Relaxed surfaces of NaHgP (P63/mmc)

Miller indices refer to the conventional cell with roughly a = 4.3 Å, c = 8.3 Å. A slab's termination, or an adsorbate's site, needn't be the most stable one. Unless it was free, the lattice is the bulk crystal's, which may come from another functional.

A (0001) slab (8 Hg, 8 Na and 8 P atoms), relaxed in r2SCAN:
24
Lattice="4.3469 0 0 0 7.529 0 0 0 31.6898" pbc="T T F"
Na 0 7.388 7.875
P 2.173 1.232 9.291
Hg 0 2.577 9.343
P 0 5.028 9.718
Hg 2.173 6.23 9.695
Na 2.173 3.654 11.583
Na 0 0.089 11.664
P 0 2.506 13.698
Hg 0 5.021 13.677
Hg 2.173 1.253 13.79
P 2.173 6.279 13.778
Na 2.173 3.833 15.825
Na 0 7.46 15.864
Hg 0 2.512 17.9
P 0 5.014 17.912
P 2.173 1.259 17.992
Hg 2.173 6.272 18.013
Na 2.173 3.676 20.026
Na 0 0.111 20.107
Hg 0 5.063 21.995
P 2.173 6.265 21.971
Hg 2.173 1.188 22.347
P 0 2.533 22.399
Na 2.173 3.905 23.815

A (0001) slab (4 Hg, 4 Na and 4 P atoms), relaxed in r2SCAN with the first 6 atoms held:
12
Lattice="4.3469 0 0 -2.1734 3.7645 0 0 0 29.5811" pbc="T T F"
P 2.173 1.255 11.627
Hg 0 2.51 11.627
Na 0 0 13.736
Hg 2.173 1.255 15.845
P 0 2.51 15.845
Na 0 0 17.954
Hg 2.173 1.255 7.229
P 0 2.51 7.597
Na 0 0 9.389
Hg 0 2.51 19.911
P 2.173 1.255 20.294
Na 0 0 21.962

A (10-11) slab (20 Hg, 20 Na and 20 P atoms), relaxed in r2SCAN with the first 30 atoms held:
60
Lattice="8.6937 0 0 2.1734 9.2368 0 0 0 32.0083" pbc="T T F"
P 4.347 8.605 12.28
P 8.694 8.605 12.28
Na 2.173 6.168 12.567
Na 6.52 6.168 12.567
P 4.347 3.731 12.853
P 8.694 3.731 12.853
Hg 2.173 3.22 13.999
Hg 6.52 3.22 13.999
Na 4.347 0.783 14.285
Na 8.694 0.783 14.285
Hg 4.347 7.583 14.572
Hg 8.694 7.583 14.572
P 2.173 7.071 15.718
P 6.52 7.071 15.718
Na 4.347 4.634 16.004
Na 8.694 4.634 16.004
P 2.173 2.197 16.291
P 6.52 2.197 16.291
Hg 4.347 1.686 17.437
Hg 8.694 1.686 17.437
Na 4.347 8.485 17.723
Na 8.694 8.485 17.723
Hg 2.173 6.048 18.009
Hg 6.52 6.048 18.009
P 4.347 5.537 19.155
P 8.694 5.537 19.155
Na 2.173 3.1 19.442
Na 6.52 3.1 19.442
P 4.347 0.663 19.728
P 8.694 0.663 19.728
Na 8.854 3.421 7.807
Hg 2.356 0.785 8.347
P 4.737 0.414 8.487
P 8.675 0.686 8.63
Hg 5.649 2.662 8.579
Na 4.053 7.05 8.722
Na 9.013 7.58 8.822
P 6.379 4.934 9.137
P 2.017 5.115 9.218
Hg 4.094 4.618 10.524
Hg 8.604 4.737 10.523
Hg 2.195 9.011 10.998
Hg 6.497 9.037 10.997
Na 1.983 2.304 11.051
Na 6.709 2.136 11.252
Na 6.331 7.133 20.756
Hg 6.544 0.231 21.011
Hg 2.152 0.257 21.01
Na 2.364 6.965 20.957
Hg 4.436 4.531 21.485
Hg 8.946 4.651 21.485
P 2.33 4.153 22.79
P 6.662 4.335 22.871
Na 4.028 1.689 23.187
Na 8.988 2.218 23.287
Hg 7.391 6.606 23.43
P 4.366 8.583 23.378
P 8.304 8.854 23.522
Hg 10.685 8.483 23.661
Na 4.187 5.847 24.202

A (11-24) slab (14 Hg, 14 Na and 14 P atoms), relaxed in r2SCAN:
42
Lattice="7.529 0 0 0 12.1132 0 0 0 23.9007" pbc="T T F"
P 6.291 5.874 6.982
P 1.238 11.931 6.982
Na 0.271 2.44 7.414
Na 7.258 8.497 7.414
Hg 0.973 5.386 7.733
Hg 6.556 11.442 7.733
Hg 5.335 4.349 8.655
Hg 2.194 10.405 8.655
Na 3.663 1.184 8.929
P 2.764 4.306 8.947
Na 3.866 7.241 8.929
P 4.765 10.362 8.947
P 6.337 2.749 10.34
P 1.192 8.805 10.34
Hg 1.317 2.86 10.391
Hg 6.212 8.916 10.391
Na 7.428 5.862 10.621
Na 0.101 11.919 10.621
P 2.554 1.285 11.95
Hg 5.056 1.285 11.95
Na 3.764 4.314 11.95
Hg 2.473 7.342 11.95
P 4.975 7.342 11.95
Na 3.764 10.37 11.95
Na 0.101 2.765 13.279
Na 7.428 8.822 13.279
Hg 6.212 5.768 13.509
Hg 1.317 11.824 13.509
P 1.192 5.879 13.561
P 6.337 11.935 13.561
Na 3.663 1.386 14.972
P 4.765 4.322 14.953
Na 3.866 7.443 14.972
P 2.764 10.378 14.953
Hg 2.194 4.279 15.245
Hg 5.335 10.335 15.245
Hg 6.556 3.242 16.167
Hg 0.973 9.298 16.167
Na 0.271 0.131 16.487
Na 7.258 6.187 16.487
P 1.238 2.753 16.919
P 6.291 8.81 16.919

A (11-23) slab (14 Hg, 14 Na and 14 P atoms), relaxed in r2SCAN with the first 15 atoms held:
42
Lattice="7.529 0 0 3.7645 10.6612 0 0 0 26.4271" pbc="T T F"
Na 7.529 6.674 11.279
P 6.274 3.676 11.709
Hg 8.784 3.676 11.709
Na 7.529 0.678 12.139
P 5.019 8.342 12.569
Hg 10.039 8.342 12.569
Na 3.764 5.344 12.999
P 2.51 2.347 13.428
Hg 5.019 2.347 13.428
Na 7.529 10.01 13.858
Hg 6.274 7.013 14.288
P 8.784 7.013 14.288
Na 7.529 4.015 14.718
Hg 1.255 1.017 15.148
P 6.274 1.017 15.148
P 4.909 0.566 6.57
Na 5.688 3.31 6.714
P 6.332 5.94 7.718
Hg 2.898 0.734 7.838
Na 7.82 8.523 7.793
Hg 6.475 0.251 8.401
Hg 8.486 5.34 8.592
P 1.14 0.536 9.478
Hg 5.291 4.822 9.671
Na 3.813 7.824 9.733
P 2.756 5.013 10.152
Na 3.835 1.995 10.583
P 8.868 9.572 10.693
Hg 6.38 9.566 10.764
Na 3.694 8.673 15.408
Hg 2.268 5.623 16.073
P 4.9 5.849 16.174
Na 3.729 2.783 16.361
P 6.481 10.538 16.891
Na 7.735 7.888 17.21
Hg 9.129 10.572 17.191
Hg 6.693 4.956 17.521
Na 7.976 1.808 18.105
P 8.956 4.437 18.119
Hg 4.707 9.547 18.222
Na 3.293 6.516 18.864
P 10.012 9.223 19.049
